Relaxed crystal structures

La2SnTe (R-3m), relaxed in r2SCAN+rVV10:
{"group": "R-3m", "cell": {"a": 4.625, "c": 22.687}, "sites": [["La", "6c", 0, 0, 0.2538], ["Sn", "3a", 0, 0, 0], ["Te", "3b", 0, 0, 0.5]]}
